Relaxed structures from a DFT study of the etch step (*N)2(*NH)SiF + H2O(g) → (*N)2SiF(OH)···*NH2 (H2O adding across the Si-N back bond (to *NH); biaxially strained by -4%) on β-Si3N4(0001) with 6.0 NH2 and 6.0 NH per nm²

They can include metastable forms, forms that only their symmetry keeps from distorting, and reference structures, such as a clean host or a free molecule. Many lattices were held, and may come from another functional. Learned potentials proposed many of the starting structures, and made any amorphous part.

A slab (1 F, 45 H, 68 N, 1 O and 45 Si atoms), relaxed in r2SCAN+rVV10 with the first 60 atoms held:
160
Lattice="12.6318 0 0 -6.3159 10.9395 0 0 0 25" pbc="T T F"
H 10.47 0.937 6
H 6.585 1.306 6
H 1.892 1.403 6
H 4.155 4.584 6
H 0.269 4.953 6
H 8.208 5.05 6
H -2.161 8.23 6
H 6.585 8.599 6
H 1.893 8.696 6
H 4.364 1.791 6.36
H -0.631 2.618 6.36
H 8.898 2.885 6.359
H -1.951 5.438 6.36
H 5.685 6.264 6.36
H 2.582 6.531 6.359
H 4.364 9.084 6.36
H -0.631 9.911 6.36
H -3.734 10.178 6.359
N 8.421 0 7.197
Si 10.067 0.204 7.197
Si 7.422 1.323 7.197
Si 1.459 2.119 7.197
N -0.195 2.296 7.197
N 4.425 2.329 7.197
N 8.402 2.667 7.197
N 2.105 3.647 7.197
Si 3.751 3.85 7.197
Si 1.106 4.97 7.197
Si 7.775 5.766 7.197
N 6.121 5.943 7.197
N -1.891 5.976 7.197
N 2.086 6.314 7.197
N -4.211 7.293 7.197
Si -2.565 7.497 7.197
Si 7.422 8.616 7.197
Si 1.459 9.412 7.197
N -0.195 9.589 7.197
N 4.425 9.622 7.197
N -4.229 9.96 7.197
N 4.211 0 8.649
N 10.545 0.979 8.649
N 1.891 1.317 8.649
N 6.511 1.35 8.649
Si 4.857 1.527 8.649
Si -1.106 2.323 8.649
Si 8.881 3.443 8.649
N -2.105 3.647 8.649
N 4.229 4.626 8.649
N 0.195 4.997 8.649
N 8.207 4.964 8.649
Si -1.459 5.174 8.649
Si 5.21 5.97 8.649
Si 2.565 7.089 8.649
N 4.211 7.293 8.649
N -2.086 8.272 8.649
N 1.891 8.61 8.649
N 6.511 8.643 8.649
Si 4.857 8.82 8.649
Si -1.106 9.616 8.649
Si -3.751 10.735 8.649
N 8.424 0.002 10.141
Si 10.093 0.219 10.136
Si 7.397 1.333 10.132
Si 1.46 2.097 10.12
N -0.226 2.285 10.122
N 4.449 2.309 10.12
N 8.407 2.697 10.117
N 2.105 3.65 10.139
Si 3.775 3.867 10.134
Si 1.083 4.988 10.132
Si 7.775 5.74 10.129
N 6.089 5.926 10.119
N -1.863 5.955 10.119
N 2.092 6.35 10.122
N -4.21 7.292 10.131
Si -2.543 7.511 10.132
Si 7.397 8.625 10.133
Si 1.461 9.387 10.135
N -0.225 9.579 10.119
N 4.457 9.605 10.123
N -4.23 9.993 10.12
N 10.536 0.953 11.625
N 1.88 1.342 11.6
N 6.538 1.348 11.617
Si 4.857 1.548 11.603
Si -1.083 2.304 11.613
Si 8.855 3.435 11.598
N 4.219 4.596 11.623
N 0.228 5.006 11.619
N 8.193 4.989 11.611
Si -1.453 5.208 11.608
Si 5.233 5.954 11.61
Si 2.542 7.089 11.608
N -2.099 8.242 11.616
N 1.874 8.641 11.62
N 6.546 8.63 11.617
Si 4.87 8.856 11.615
Si -1.084 9.594 11.607
Si -3.785 10.713 11.613
N -2.102 3.648 11.717
N 4.214 7.299 11.71
N -2.111 10.933 11.712
N 4.428 2.356 13.036
N 8.343 2.674 13.026
N 6.135 5.896 13.047
N -1.861 6.012 13.044
N 2.048 6.337 13.048
N -0.177 9.543 13.04
N 4.479 9.68 13.047
N -4.303 9.974 13.048
Si 10.086 0.263 13.147
Si 7.357 1.31 13.134
Si 1.502 2.107 13.072
N -0.172 2.277 13.063
Si 3.782 3.912 13.144
Si 1.048 4.988 13.135
Si 7.811 5.715 13.126
Si -2.539 7.559 13.138
Si 7.352 8.604 13.146
Si 1.497 9.353 13.149
N 2.105 3.662 13.306
N -4.207 7.287 13.298
N 2.101 10.934 13.318
H 9.05 2.79 13.741
H -0.472 3.047 13.668
H -2.232 5.352 13.725
H 2.796 6.36 13.738
H 5.759 6.566 13.72
H -0.595 10.146 13.743
H 4.218 1.697 13.776
H 4.238 9.023 13.784
H -3.628 10.085 13.797
F 1.996 1.301 14.381
N 10.482 1.076 14.629
N 6.411 1.247 14.584
N 0.085 4.849 14.57
N 4.166 4.77 14.592
N 8.373 4.926 14.572
N -2.144 8.425 14.582
N 6.396 8.443 14.579
N 2.047 8.593 14.594
H 11.206 1.773 14.671
H 5.123 4.96 14.841
H -0.525 5.606 14.839
H 5.878 2.049 14.882
H 7.918 4.071 14.857
H 1.704 7.694 14.89
H -1.183 8.527 14.867
H 6.002 9.281 14.992
H 9.701 1.301 15.23
H 6.943 7.986 15.301
H 6.885 0.806 15.361
H 0.609 4.49 15.359
H 3.614 4.478 15.388
H 8.437 5.572 15.35
H -2.745 8.202 15.364
H 2.218 9.219 15.369
H 0.714 0.33 15.744
H 11.823 0.291 15.791
O -0.016 0.033 16.301

A slab (1 F, 45 H, 68 N, 1 O and 45 Si atoms), relaxed in r2SCAN+rVV10 with the first 60 atoms held:
160
Lattice="12.6318 0 0 -6.3159 10.9395 0 0 0 25" pbc="T T F"
H 10.47 0.937 6
H 6.585 1.306 6
H 1.892 1.403 6
H 4.155 4.584 6
H 0.269 4.953 6
H 8.208 5.05 6
H -2.161 8.23 6
H 6.585 8.599 6
H 1.893 8.696 6
H 4.364 1.791 6.36
H -0.631 2.618 6.36
H 8.898 2.885 6.359
H -1.951 5.438 6.36
H 5.685 6.264 6.36
H 2.582 6.531 6.359
H 4.364 9.084 6.36
H -0.631 9.911 6.36
H -3.734 10.178 6.359
N 8.421 0 7.197
Si 10.067 0.204 7.197
Si 7.422 1.323 7.197
Si 1.459 2.119 7.197
N -0.195 2.296 7.197
N 4.425 2.329 7.197
N 8.402 2.667 7.197
N 2.105 3.647 7.197
Si 3.751 3.85 7.197
Si 1.106 4.97 7.197
Si 7.775 5.766 7.197
N 6.121 5.943 7.197
N -1.891 5.976 7.197
N 2.086 6.314 7.197
N -4.211 7.293 7.197
Si -2.565 7.497 7.197
Si 7.422 8.616 7.197
Si 1.459 9.412 7.197
N -0.195 9.589 7.197
N 4.425 9.622 7.197
N -4.229 9.96 7.197
N 4.211 0 8.649
N 10.545 0.979 8.649
N 1.891 1.317 8.649
N 6.511 1.35 8.649
Si 4.857 1.527 8.649
Si -1.106 2.323 8.649
Si 8.881 3.443 8.649
N -2.105 3.647 8.649
N 4.229 4.626 8.649
N 0.195 4.997 8.649
N 8.207 4.964 8.649
Si -1.459 5.174 8.649
Si 5.21 5.97 8.649
Si 2.565 7.089 8.649
N 4.211 7.293 8.649
N -2.086 8.272 8.649
N 1.891 8.61 8.649
N 6.511 8.643 8.649
Si 4.857 8.82 8.649
Si -1.106 9.616 8.649
Si -3.751 10.735 8.649
Si 10.109 0.211 10.138
Si 7.413 1.31 10.12
N -0.224 2.292 10.107
N 4.467 2.326 10.115
N 8.405 2.687 10.11
N 2.101 3.622 10.141
Si 3.763 3.869 10.13
Si 1.085 4.962 10.13
Si 7.768 5.745 10.128
N 6.084 5.925 10.119
N -1.844 5.973 10.118
N 2.077 6.338 10.113
N -4.208 7.293 10.137
Si -2.541 7.521 10.135
Si 7.405 8.636 10.134
Si 1.456 9.376 10.137
N -0.229 9.583 10.121
N 4.469 9.602 10.12
N -4.22 10.001 10.129
N 2.129 10.922 10.139
Si 1.461 2.064 10.179
Si -1.122 2.34 11.54
N 10.574 0.936 11.645
N 6.573 1.296 11.599
Si 4.905 1.585 11.594
Si 8.831 3.441 11.584
N 4.15 4.635 11.606
N 0.237 4.952 11.63
N 8.161 4.987 11.615
Si -1.441 5.218 11.6
Si 5.212 5.947 11.599
Si 2.535 7.064 11.601
N -2.107 8.259 11.621
N 1.845 8.61 11.623
N 6.551 8.631 11.62
Si 4.875 8.836 11.599
Si -1.101 9.626 11.608
Si -3.786 10.739 11.634
N 4.207 0.043 11.709
N 1.786 1.318 11.7
N 10.5 3.673 11.658
N 4.203 7.296 11.686
N -0.235 2.412 13.037
N 4.705 2.509 13
N 8.38 2.648 13.012
N 6.11 5.904 13.04
N -1.876 6.012 13.031
N 2.074 6.277 13.036
N -0.203 9.555 13.049
N 4.453 9.623 13.037
N -4.264 9.932 13.048
Si 10.069 0.202 13.146
Si 7.365 1.306 13.128
Si 3.783 3.905 13.137
Si 1.103 4.91 13.133
Si 7.781 5.71 13.13
Si -2.55 7.561 13.138
Si 7.358 8.598 13.146
Si 1.467 9.34 13.137
N 8.414 7.272 13.332
N 2.091 10.915 13.294
Si 1.54 1.909 13.381
N 2.113 3.55 13.375
H -0.417 3.306 13.529
H -0.806 1.815 13.653
H 4.472 1.846 13.73
H -2.245 5.349 13.71
H 2.828 6.31 13.721
H 5.724 6.558 13.72
H 4.103 8.954 13.719
H -0.604 10.179 13.744
H 9.03 2.861 13.757
H -3.582 10.047 13.79
F 2.919 1.196 14.084
N 0.089 4.83 14.537
N 10.58 0.933 14.616
N 6.479 1.234 14.614
N 4.133 4.796 14.588
N 8.323 4.889 14.572
N -2.14 8.4 14.596
N 6.39 8.493 14.583
N 2.035 8.563 14.569
O 0.768 1.263 14.794
H 7.824 4.051 14.838
H -0.518 5.597 14.777
H 1.701 7.652 14.842
H -1.17 8.516 14.848
H 5.831 9.293 14.84
H 5.093 4.951 14.852
H 11.506 0.836 15.025
H 5.944 2.015 14.96
H 9.941 1.445 15.203
H 1.421 0.779 15.306
H 0.531 4.403 15.341
H 6.956 0.739 15.355
H 3.573 4.483 15.37
H 8.361 5.534 15.353
H -2.699 8.107 15.387
H 6.941 8.176 15.372
H 2.171 9.182 15.357

A slab (1 F, 45 H, 68 N, 1 O and 45 Si atoms), relaxed in r2SCAN+rVV10 with the first 60 atoms held:
160
Lattice="12.6318 0 0 -6.3159 10.9395 0 0 0 25" pbc="T T F"
H 10.47 0.937 6
H 6.585 1.306 6
H 1.892 1.403 6
H 4.155 4.584 6
H 0.269 4.953 6
H 8.208 5.05 6
H -2.161 8.23 6
H 6.585 8.599 6
H 1.892 8.696 6
H 4.364 1.791 6.36
H -0.631 2.618 6.36
H 8.898 2.885 6.359
H -1.951 5.438 6.36
H 5.685 6.264 6.36
H 2.582 6.531 6.359
H 4.364 9.084 6.36
H -0.631 9.91 6.36
H -3.734 10.178 6.359
N 8.421 0 7.197
Si 10.067 0.204 7.197
Si 7.422 1.323 7.197
Si 1.459 2.119 7.197
N -0.195 2.296 7.197
N 4.425 2.329 7.197
N 8.402 2.668 7.197
N 2.105 3.646 7.197
Si 3.751 3.85 7.197
Si 1.106 4.97 7.197
Si 7.775 5.766 7.197
N 6.121 5.943 7.197
N -1.891 5.976 7.197
N 2.086 6.314 7.197
N -4.211 7.293 7.197
Si -2.565 7.497 7.197
Si 7.422 8.616 7.197
Si 1.459 9.412 7.197
N -0.195 9.589 7.197
N 4.425 9.622 7.197
N -4.23 9.96 7.197
N 4.211 0 8.649
N 10.545 0.979 8.649
N 1.891 1.317 8.649
N 6.511 1.35 8.649
Si 4.857 1.527 8.649
Si -1.106 2.323 8.649
Si 8.881 3.442 8.649
N -2.105 3.647 8.649
N 4.23 4.626 8.649
N 0.195 4.997 8.649
N 8.207 4.964 8.649
Si -1.459 5.174 8.649
Si 5.21 5.97 8.649
Si 2.565 7.089 8.649
N 4.211 7.293 8.649
N -2.086 8.272 8.649
N 1.891 8.61 8.649
N 6.511 8.643 8.649
Si 4.857 8.82 8.649
Si -1.106 9.616 8.649
Si -3.751 10.735 8.649
Si 10.109 0.211 10.139
Si 7.412 1.309 10.12
N -0.224 2.292 10.106
N 4.467 2.326 10.115
N 8.405 2.687 10.11
N 2.101 3.622 10.141
Si 3.763 3.87 10.13
Si 1.085 4.962 10.13
Si 7.768 5.745 10.129
N 6.084 5.925 10.119
N -1.844 5.973 10.118
N 2.077 6.338 10.113
N -4.208 7.293 10.138
Si -2.541 7.521 10.136
Si 7.404 8.636 10.135
Si 1.455 9.375 10.138
N -0.229 9.583 10.122
N 4.469 9.602 10.121
N -4.22 10.001 10.13
N 2.129 10.922 10.138
Si 1.461 2.064 10.179
Si -1.122 2.34 11.539
N 10.572 0.937 11.645
N 6.573 1.296 11.599
Si 4.905 1.585 11.594
Si 8.832 3.441 11.583
N 4.15 4.635 11.607
N 0.237 4.951 11.63
N 8.162 4.987 11.615
Si -1.441 5.218 11.6
Si 5.212 5.948 11.599
Si 2.534 7.064 11.602
N -2.107 8.259 11.622
N 1.844 8.61 11.624
N 6.55 8.631 11.621
Si 4.875 8.837 11.6
Si -1.1 9.625 11.609
Si -3.786 10.739 11.634
N 4.208 0.043 11.709
N 1.788 1.318 11.7
N 10.501 3.673 11.658
N 4.203 7.297 11.688
N -0.233 2.409 13.036
N 4.704 2.509 13
N 8.38 2.648 13.011
N 6.109 5.904 13.04
N -1.876 6.012 13.032
N 2.072 6.277 13.037
N 4.452 9.624 13.038
N -4.264 9.932 13.049
Si 10.069 0.204 13.147
Si 7.365 1.307 13.128
Si 3.784 3.906 13.137
Si 1.103 4.909 13.134
Si 7.781 5.71 13.13
Si -2.55 7.561 13.138
Si 7.358 8.598 13.146
Si 1.467 9.341 13.138
N -0.203 9.556 13.05
N 8.414 7.271 13.333
N 2.09 10.916 13.293
Si 1.542 1.91 13.38
N 2.114 3.55 13.375
H -0.42 3.298 13.533
H -0.799 1.801 13.647
H 4.469 1.845 13.728
H -2.241 5.349 13.711
H 2.827 6.309 13.722
H 5.725 6.56 13.719
H 4.098 8.955 13.719
H -0.602 10.183 13.745
H 9.009 2.886 13.765
H -3.583 10.047 13.79
F 2.922 1.193 14.083
N 0.087 4.826 14.537
N 10.586 0.922 14.621
N 6.479 1.236 14.614
N 4.133 4.796 14.588
N 8.319 4.888 14.573
N -2.141 8.399 14.598
N 6.39 8.491 14.583
N 2.037 8.564 14.569
O 0.773 1.272 14.798
H 7.805 4.06 14.845
H -0.516 5.596 14.778
H 1.702 7.654 14.843
H -1.172 8.52 14.848
H 5.826 9.288 14.84
H 5.093 4.955 14.852
H 11.519 0.829 15.017
H 5.943 2.018 14.955
H 9.983 1.505 15.178
H 1.426 0.789 15.312
H 0.53 4.399 15.34
H 6.967 0.755 15.357
H 3.575 4.481 15.371
H 8.365 5.535 15.351
H -2.699 8.105 15.389
H 6.941 8.176 15.373
H 2.171 9.184 15.356
